Relaxed structures from a DFT study of the aqueous cleavage of the B-O bond of B(OH)2-OSi(OH)3 (a cluster model of borosilicate glass) by F⁻ with NH4⁺; 3 further explicit waters, its parts already together

They can include metastable forms and fragments. Learned potentials proposed many of the starting structures.

The reactants' complex (1 B, 1 F, 15 H, 1 N, 9 O and 1 Si atoms, singlet), relaxed in B3LYP-D4 in a continuum of water:
28
pbc="F F F"
O -0.969 2.283 -1.815
Si -1.145 1.365 -0.49
O -2.563 1.775 0.198
O -1.116 -0.221 -0.923
O 0.092 1.66 0.538
B 0.793 1.291 1.657
O 1.713 2.207 2.117
O 0.638 0.108 2.317
F -0.988 -1.619 1.228
N 1.327 -2.589 0.186
O -3.075 -0.159 2.045
O 1.324 1.654 -3.112
O 1.134 -1.017 -2.243
H -0.131 2.14 -2.331
H -2.859 1.155 0.916
H -1.113 -0.859 -0.152
H 2.188 1.898 2.902
H -0.01 -0.532 1.921
H 0.42 -2.317 0.641
H 1.401 -2.09 -0.727
H 2.11 -2.32 0.79
H 1.356 -3.602 0.029
H -2.91 0.134 2.955
H -2.337 -0.783 1.838
H 2.103 2.088 -2.729
H 1.413 0.705 -2.866
H 0.955 -1.584 -3.008
H 0.246 -0.771 -1.882

The products' complex (1 B, 1 F, 15 H, 1 N, 9 O and 1 Si atoms, singlet), relaxed in B3LYP-D4 in a continuum of water:
28
pbc="F F F"
O 2.159 -1.039 1.596
Si 1.013 -1.748 0.681
O -0.477 -1.487 1.297
O 1.429 -3.336 0.773
O 1.091 -1.177 -0.853
B -2.18 -0.139 -1.441
O -1.11 -0.797 -2.201
O -2.522 -0.955 -0.271
F -3.348 -0.017 -2.29
N -0.689 1.484 1.532
O 2.145 1.679 1.314
O 2.332 1.245 -1.345
O -1.741 1.183 -1.006
H 2.214 -0.052 1.579
H -1.262 -1.321 0.691
H 0.818 -3.988 0.399
H -1.417 -1.623 -2.601
H -3.231 -0.552 0.25
H -1.071 1.449 0.55
H -0.786 0.542 1.936
H -1.206 2.165 2.095
H 0.323 1.726 1.513
H 2.803 2.27 1.709
H 2.3 1.689 0.334
H 1.898 0.365 -1.239
H 1.711 1.768 -1.875
H -1.435 1.729 -1.744
H 0.238 -1.063 -1.382

An intermediate (1 B, 1 F, 15 H, 1 N, 9 O and 1 Si atoms, singlet), relaxed in B3LYP-D4 in a continuum of water:
28
pbc="F F F"
O 2.087 0.278 1.088
Si 1.328 -1.056 0.476
O 0.654 -1.949 1.668
O 2.42 -2.065 -0.208
O 0.207 -0.548 -0.578
B 0.038 0.691 -1.305
O 0.389 1.827 -0.435
O 0.8 0.652 -2.547
F -1.394 0.796 -1.633
N -2.711 -1.085 0.02
O -0.939 2.031 1.928
O 3.122 -0.768 -2.508
O -1.52 -0.531 2.509
H -0.49 1.999 1.043
H -0.119 -1.516 2.105
H 2.8 -1.699 -1.046
H 0.502 2.657 -0.92
H 0.771 1.489 -3.032
H -2.449 -2.025 -0.294
H -3.732 -0.997 0.005
H -2.349 -0.93 0.99
H -2.281 -0.386 -0.616
H -1.74 2.558 1.786
H 1.711 1.1 0.706
H 2.318 -0.189 -2.571
H 3.864 -0.158 -2.379
H -1.327 0.439 2.381
H -1.959 -0.615 3.369

A reactant or product on its own (1 F, 10 H, 1 N and 3 O atoms, singlet), relaxed in B3LYP-D4 in a continuum of water:
15
pbc="F F F"
O 1.539 -0.279 2.218
O -1.062 -0.822 1.545
O -2.698 0.633 -2.617
F -0.846 0.028 -0.893
N 1.681 0.534 -0.516
H 1.981 -1.111 2.445
H 0.588 -0.521 2.073
H -1.049 -0.483 0.604
H -1.709 -0.27 2.009
H -1.994 0.376 -1.96
H -3.112 -0.202 -2.877
H 0.656 0.358 -0.762
H 1.913 1.526 -0.633
H 1.818 0.255 0.481
H 2.295 -0.023 -1.119
